Relaxed crystal structures

Rb3VF5 (P63/mcm), relaxed in r2SCAN+U:
{"group": "P6_3/mcm", "cell": {"a": 7.768, "c": 6.151}, "sites": [["Rb", "6g", 0.5735, 0, 0.25], ["V", "2b", 0, 0, 0], ["F", "6g", 0.1901, 0, 0.25], ["F", "4d", "1/3", "2/3", 0]]}
